Relaxed structures: P-6m2 TaN(10-10) on P21/c Bi2O3(010)

10 cells of TaN(10-10) on 2 of Bi2O3(010), with [1-210] along [100]; the film is strained by +0.2% and −4.7% in the plane and +0.9% along its normal. The learned potential PET-MAD placed the film on the substrate, for up to three pairs of terminations. DFT then relaxed up to 6 Å on each side of the interface, with the rest of the substrate held and the rest of the film rigid, and the same atoms of each slab alone.

The interface (40 Bi, 50 N, 60 O and 50 Ta atoms), relaxed in r2SCAN+rVV10:
200
Lattice="5.8694 0 0 -0.1272 13.7384 0 0 0 46.08" pbc="T T F"
O 0.53 4.808 6.723
O 3.401 11.677 6.723
Bi 2.363 5.796 6.786
Bi 5.234 12.665 6.786
O 3.383 4.24 7.78
O 0.385 11.11 7.78
Bi 3.431 1.818 7.917
Bi 0.433 8.687 7.917
O 1.498 0.028 8.064
O 4.369 6.897 8.064
O 1.583 6.756 8.532
O 4.454 13.625 8.532
Bi 5.336 4.848 8.553
Bi 2.338 11.717 8.553
O 5.311 2.51 8.672
O 2.313 9.379 8.672
Bi 0.515 0.858 9.734
Bi 3.387 7.727 9.734
O 2.507 2.023 9.79
O 5.378 8.892 9.79
O 3.863 5.469 10.742
O 0.864 12.339 10.742
Bi 1.961 4.389 10.837
Bi 4.832 11.258 10.837
O 0.961 6.01 11.94
O 3.832 12.88 11.94
Bi 3.814 1.535 11.955
Bi 0.816 8.404 11.955
O 0.051 3.356 12.068
O 2.922 10.225 12.068
O 2.82 3.513 12.582
O 5.691 10.383 12.582
O 1.91 0.859 12.71
Bi 4.927 5.334 12.695
O 4.781 7.728 12.71
Bi 1.928 12.204 12.695
Bi 0.916 2.506 13.832
Bi 3.787 9.376 13.832
O 4.839 1.423 13.945
O 1.841 8.292 13.945
O 0.405 4.857 14.733
O 3.276 11.726 14.733
Bi 2.351 5.941 14.846
Bi 5.222 12.81 14.846
Bi 3.491 1.9 15.983
O 3.346 4.294 15.969
Bi 0.493 8.769 15.983
O 0.347 11.163 15.969
O 1.384 0.079 16.096
O 4.255 6.948 16.096
O 1.487 6.79 16.611
O 4.358 13.66 16.611
O 5.395 2.576 16.738
Bi 5.249 4.97 16.724
O 2.396 9.445 16.738
Bi 2.251 11.839 16.724
Bi 0.52 0.928 17.861
Bi 3.391 7.798 17.861
O 2.466 2.012 17.974
O 5.337 8.881 17.974
O 3.901 5.447 18.762
O 0.903 12.316 18.762
Bi 1.955 4.363 18.875
Bi 4.827 11.232 18.875
Bi 3.814 1.535 20.012
O 0.961 6.01 19.997
Bi 0.816 8.404 20.012
O 3.832 12.88 19.997
O 0.051 3.356 20.125
O 2.922 10.225 20.125
O 2.82 3.513 20.64
O 5.691 10.383 20.64
O 1.899 0.863 20.748
Bi 4.919 5.346 20.726
O 4.762 7.712 20.717
Bi 1.931 12.184 20.721
Bi 0.921 2.494 21.876
Bi 3.762 9.338 21.878
O 4.813 1.437 22.011
O 1.77 8.352 22.048
Bi 5.29 12.799 22.716
O 3.379 11.631 22.83
O 0.467 4.85 23
Bi 2.414 5.912 23.008
O 0.615 11.165 23.667
O 1.373 0.032 23.93
Bi 3.52 1.971 23.975
Bi 0.495 8.98 24.019
O 3.468 4.286 24.07
O 4.3 6.874 24.269
O 4.332 13.596 24.482
O 1.508 6.803 24.744
Bi 2.394 11.909 24.701
O 5.446 2.497 24.754
O 2.449 9.456 24.774
Bi 5.368 4.966 24.898
Bi 0.314 0.695 25.738
Bi 3.14 7.752 25.892
O 2.587 1.675 26.023
O 5.514 9.726 25.967
Ta 5.649 9.969 27.794
Ta 2.798 1.754 27.895
N 1.329 0.342 28.348
N 4.305 0.338 28.294
N 1.311 3.111 28.32
N 4.254 3.119 28.296
N 1.289 8.603 28.269
N 4.203 8.619 28.34
N 1.25 11.371 28.291
N 4.169 11.368 28.289
N 1.299 5.867 28.444
N 4.23 5.881 28.422
Ta 5.707 1.729 29.042
Ta 5.713 4.494 29.045
Ta 2.72 10.006 29.023
Ta 2.772 4.436 29.125
Ta 2.744 7.23 29.092
Ta 5.693 7.297 29.135
Ta 5.631 12.662 29.099
Ta 2.703 12.774 29.084
N 5.751 0.381 30.766
N 5.725 3.086 30.756
N 2.765 5.851 30.809
N 5.697 5.87 30.802
N 2.736 8.645 30.763
N 2.712 11.336 30.755
N 2.82 0.313 30.866
N 2.786 3.163 30.867
N 5.679 8.563 30.879
N 5.644 11.402 30.871
Ta 1.361 1.737 31.629
Ta 4.25 1.736 31.625
Ta 1.236 9.985 31.628
Ta 4.217 9.985 31.63
Ta 1.312 4.484 31.663
Ta 4.24 4.484 31.662
Ta 1.279 7.237 31.67
Ta 4.226 7.237 31.67
Ta 1.235 12.73 31.67
Ta 4.167 12.73 31.669
N 1.348 0.365 33.364
N 4.282 0.365 33.364
N 1.322 3.113 33.364
N 4.257 3.113 33.364
N 1.297 5.86 33.364
N 4.232 5.86 33.364
N 1.271 8.608 33.364
N 4.206 8.608 33.364
N 1.246 11.356 33.364
N 4.181 11.356 33.364
Ta 2.8 1.739 34.22
Ta 5.735 1.739 34.22
Ta 2.775 4.487 34.22
Ta 5.709 4.487 34.22
Ta 2.749 7.234 34.22
Ta 5.684 7.234 34.22
Ta 2.724 9.982 34.22
Ta 5.658 9.982 34.22
Ta 2.698 12.73 34.22
Ta 5.633 12.73 34.22
N 2.811 0.364 35.922
N 5.746 0.364 35.922
N 2.786 3.112 35.922
N 5.72 3.112 35.922
N 2.76 5.86 35.922
N 5.695 5.86 35.922
N 2.735 8.607 35.922
N 5.669 8.607 35.922
N 2.709 11.355 35.922
N 5.644 11.355 35.922
Ta 1.332 1.739 36.776
Ta 4.267 1.739 36.776
Ta 1.306 4.486 36.776
Ta 4.241 4.486 36.776
Ta 1.281 7.234 36.776
Ta 4.216 7.234 36.776
Ta 1.256 9.982 36.776
Ta 4.19 9.982 36.776
Ta 1.23 12.729 36.776
Ta 4.165 12.729 36.776
N 1.345 0.363 38.474
N 4.28 0.363 38.474
N 1.32 3.111 38.474
N 4.254 3.111 38.474
N 1.294 5.859 38.474
N 4.229 5.859 38.474
N 1.269 8.606 38.474
N 4.203 8.606 38.474
N 1.243 11.354 38.474
N 4.178 11.354 38.474
Ta 2.799 1.74 39.337
Ta 5.734 1.74 39.337
Ta 2.773 4.487 39.337
Ta 5.708 4.487 39.337
Ta 2.748 7.235 39.337
Ta 5.683 7.235 39.337
Ta 2.723 9.983 39.337
Ta 5.657 9.983 39.337
Ta 2.697 12.73 39.337
Ta 5.632 12.73 39.337

The strained slab of P-6m2 TaN(10-10) alone (50 N and 50 Ta atoms), relaxed in r2SCAN+rVV10:
100
Lattice="5.8694 0 0 -0.1272 13.7384 0 0 0 24" pbc="T T F"
N 1.352 0.339 6.531
N 4.287 0.339 6.531
N 1.327 3.087 6.531
N 4.261 3.087 6.531
N 1.301 5.835 6.531
N 4.236 5.835 6.531
N 1.276 8.582 6.531
N 4.21 8.582 6.531
N 1.25 11.33 6.531
N 4.185 11.33 6.531
Ta 2.807 1.713 7.153
Ta 5.741 1.713 7.153
Ta 2.781 4.461 7.153
Ta 5.716 4.461 7.153
Ta 2.756 7.209 7.153
Ta 5.691 7.209 7.153
Ta 2.731 9.956 7.153
Ta 5.665 9.956 7.153
Ta 2.705 12.704 7.153
Ta 5.64 12.704 7.153
N 2.82 0.34 8.909
N 5.754 0.34 8.909
N 2.794 3.087 8.909
N 5.729 3.087 8.909
N 2.769 5.835 8.909
N 5.703 5.835 8.909
N 2.743 8.583 8.909
N 5.678 8.583 8.909
N 2.718 11.33 8.909
N 5.652 11.33 8.909
Ta 1.339 1.713 9.767
Ta 4.274 1.713 9.767
Ta 1.314 4.461 9.767
Ta 4.249 4.461 9.767
Ta 1.288 7.209 9.767
Ta 4.223 7.209 9.767
Ta 1.263 9.956 9.767
Ta 4.198 9.956 9.767
Ta 1.238 12.704 9.767
Ta 4.172 12.704 9.767
N 1.353 0.34 11.486
N 4.287 0.34 11.486
N 1.327 3.087 11.486
N 4.262 3.087 11.486
N 1.302 5.835 11.486
N 4.236 5.835 11.486
N 1.276 8.583 11.486
N 4.211 8.583 11.486
N 1.251 11.33 11.486
N 4.186 11.33 11.486
Ta 2.805 1.713 12.342
Ta 5.74 1.713 12.342
Ta 2.78 4.461 12.342
Ta 5.714 4.461 12.342
Ta 2.754 7.209 12.342
Ta 5.689 7.209 12.342
Ta 2.729 9.957 12.342
Ta 5.663 9.957 12.342
Ta 2.703 12.704 12.342
Ta 5.638 12.704 12.342
N 2.816 0.339 14.044
N 5.751 0.339 14.044
N 2.791 3.087 14.044
N 5.725 3.087 14.044
N 2.765 5.834 14.044
N 5.7 5.834 14.044
N 2.74 8.582 14.044
N 5.674 8.582 14.044
N 2.714 11.33 14.044
N 5.649 11.33 14.044
Ta 1.337 1.713 14.898
Ta 4.272 1.713 14.898
Ta 1.311 4.461 14.898
Ta 4.246 4.461 14.898
Ta 1.286 7.208 14.898
Ta 4.221 7.208 14.898
Ta 1.261 9.956 14.898
Ta 4.195 9.956 14.898
Ta 1.235 12.704 14.898
Ta 4.17 12.704 14.898
N 1.35 0.338 16.596
N 4.285 0.338 16.596
N 1.325 3.085 16.596
N 4.259 3.085 16.596
N 1.299 5.833 16.596
N 4.234 5.833 16.596
N 1.274 8.581 16.596
N 4.208 8.581 16.596
N 1.248 11.328 16.596
N 4.183 11.328 16.596
Ta 2.804 1.714 17.459
Ta 5.739 1.714 17.459
Ta 2.778 4.462 17.459
Ta 5.713 4.462 17.459
Ta 2.753 7.209 17.459
Ta 5.688 7.209 17.459
Ta 2.728 9.957 17.459
Ta 5.662 9.957 17.459
Ta 2.702 12.705 17.459
Ta 5.637 12.705 17.459
